Relaxed surfaces of TiPt2Li (Fm-3m)

Miller indices refer to the conventional cell with roughly a = 6.2 Å. A slab's termination, or an adsorbate's site, needn't be the most stable one. Unless it was free, the lattice is the bulk crystal's, which may come from another functional.

A (110) slab (7 Li, 14 Pt and 7 Ti atoms), relaxed in r2SCAN:
28
Lattice="4.3264 0 0 0 6.1184 0 0 0 27.6791" pbc="T T F"
Li 0 3.059 6.782
Ti 0 0 7.493
Pt 2.163 1.472 7.472
Pt 2.163 4.646 7.472
Ti 2.163 3.059 9.47
Li 2.163 0 9.553
Pt 0 1.571 9.551
Pt 0 4.548 9.551
Ti 0 0 11.673
Pt 2.163 1.534 11.7
Li 0 3.059 11.706
Pt 2.163 4.584 11.7
Li 2.163 0 13.84
Pt 0 1.527 13.84
Ti 2.163 3.059 13.84
Pt 0 4.591 13.84
Ti 0 0 16.006
Pt 2.163 1.534 15.979
Li 0 3.059 15.973
Pt 2.163 4.584 15.979
Li 2.163 0 18.127
Pt 0 1.571 18.128
Pt 0 4.548 18.128
Ti 2.163 3.059 18.209
Ti 0 0 20.186
Pt 2.163 1.472 20.207
Pt 2.163 4.646 20.207
Li 0 3.059 20.898

A (111) slab (8 Li, 16 Pt and 8 Ti atoms), relaxed in r2SCAN:
32
Lattice="4.3264 0 0 0 7.4935 0 0 0 28.8299" pbc="T T F"
Li 0 2.516 7.19
Pt 2.163 1.311 8.468
Pt 0 4.945 8.523
Ti 0 0.005 9.037
Ti 2.163 3.754 9.145
Pt 0 2.464 10.036
Pt 2.163 6.289 9.958
Li 2.163 1.257 10.928
Li 0 4.996 10.94
Pt 0 7.493 11.748
Pt 2.163 3.756 11.81
Ti 2.163 6.254 12.615
Ti 0 2.496 12.653
Pt 2.163 1.253 13.536
Pt 0 4.996 13.551
Li 2.163 3.753 14.438
Li 0 7.488 14.392
Pt 0 2.494 15.294
Pt 2.163 6.244 15.279
Ti 2.163 1.251 16.177
Ti 0 4.986 16.215
Pt 0 7.484 17.02
Pt 2.163 3.748 17.082
Li 0 2.49 17.902
Li 2.163 6.245 17.89
Pt 2.163 1.282 18.794
Pt 0 4.951 18.872
Ti 0 7.487 19.685
Ti 2.163 3.741 19.793
Pt 2.163 6.295 20.307
Pt 0 2.436 20.362
Li 2.163 1.231 21.64

A (331) slab (16 Li, 32 Pt and 16 Ti atoms), relaxed in r2SCAN:
64
Lattice="4.3264 0 0 0 18.8582 0 0 0 25.9293" pbc="T T F"
Li 0 2.911 7.166
Pt 2.163 1.317 7.97
Pt 0 10.663 8
Li 0 15.689 8.037
Li 2.163 6.177 8.078
Ti 0 18.776 8.196
Ti 2.163 9.328 8.319
Pt 0 7.789 8.443
Pt 2.163 17.301 8.492
Pt 0 4.883 9.162
Pt 2.163 14.427 9.174
Ti 2.163 3.453 9.429
Ti 0 12.949 9.428
Pt 2.163 11.542 9.678
Pt 0 1.98 9.796
Li 2.163 0.424 10.238
Li 0 9.863 10.23
Pt 2.163 8.333 10.611
Pt 0 17.783 10.563
Ti 0 6.883 10.774
Ti 2.163 16.319 10.823
Pt 2.163 5.456 11.209
Pt 0 14.884 11.264
Li 0 3.96 11.559
Li 2.163 13.407 11.565
Pt 2.163 2.477 11.915
Pt 0 11.925 11.88
Ti 2.163 10.443 12.191
Ti 0 0.978 12.262
Pt 0 8.92 12.605
Pt 2.163 18.347 12.645
Li 2.163 7.433 12.977
Li 0 16.884 12.952
Pt 0 5.97 13.285
Pt 2.163 15.397 13.325
Ti 2.163 4.481 13.667
Ti 0 13.874 13.739
Pt 0 2.982 14.015
Pt 2.163 12.392 14.049
Li 2.163 1.499 14.37
Li 0 10.91 14.364
Pt 0 0.003 14.72
Pt 2.163 9.433 14.665
Ti 0 7.998 15.106
Ti 2.163 17.434 15.155
Pt 0 15.984 15.318
Pt 2.163 6.534 15.366
Li 0 5.035 15.691
Li 2.163 14.454 15.7
Pt 2.163 3.479 16.133
Pt 0 12.775 16.251
Ti 0 2.006 16.5
Ti 2.163 11.368 16.501
Pt 2.163 0.576 16.768
Pt 0 9.891 16.755
Pt 0 7.017 17.437
Pt 2.163 16.528 17.486
Ti 0 14.99 17.61
Ti 2.163 5.541 17.734
Li 2.163 8.628 17.893
Pt 2.163 13.654 17.93
Li 0 18.14 17.851
Pt 0 4.142 17.959
Li 2.163 2.548 18.763

A (221) slab (11 Li, 22 Pt and 11 Ti atoms), relaxed in r2SCAN:
44
Lattice="4.3264 0 0 0 12.9791 0 0 0 25.9171" pbc="T T F"
Pt 2.163 1.085 7.692
Li 2.163 6.454 7.657
Ti 0 12.77 8.129
Li 0 9.633 8.176
Pt 2.163 11.249 8.405
Pt 0 4.958 8.582
Ti 2.163 3.526 8.807
Pt 0 2.118 9.312
Pt 2.163 8.552 9.451
Ti 0 7.157 9.878
Li 2.163 0.594 10.001
Pt 2.163 5.731 10.388
Pt 0 12.146 10.537
Ti 2.163 10.724 10.85
Li 0 4.291 10.944
Pt 2.163 2.875 11.385
Pt 0 9.349 11.445
Ti 0 1.436 11.913
Li 2.163 7.904 11.945
Pt 0 6.488 12.456
Pt 2.163 12.961 12.476
Ti 2.163 5.047 12.959
Li 0 11.537 12.959
Pt 2.163 10.113 13.441
Pt 0 3.607 13.461
Li 2.163 2.191 13.972
Ti 0 8.659 14.004
Pt 0 0.746 14.472
Pt 2.163 7.22 14.533
Li 0 5.803 14.974
Ti 2.163 12.35 15.067
Pt 0 10.928 15.38
Pt 2.163 4.364 15.529
Li 2.163 9.5 15.916
Ti 0 2.937 16.039
Pt 2.163 1.543 16.466
Pt 0 7.977 16.605
Ti 2.163 6.568 17.11
Pt 0 5.137 17.335
Pt 2.163 11.825 17.512
Li 0 0.462 17.741
Ti 0 10.304 17.788
Pt 2.163 9.01 18.225
Li 2.163 3.641 18.26
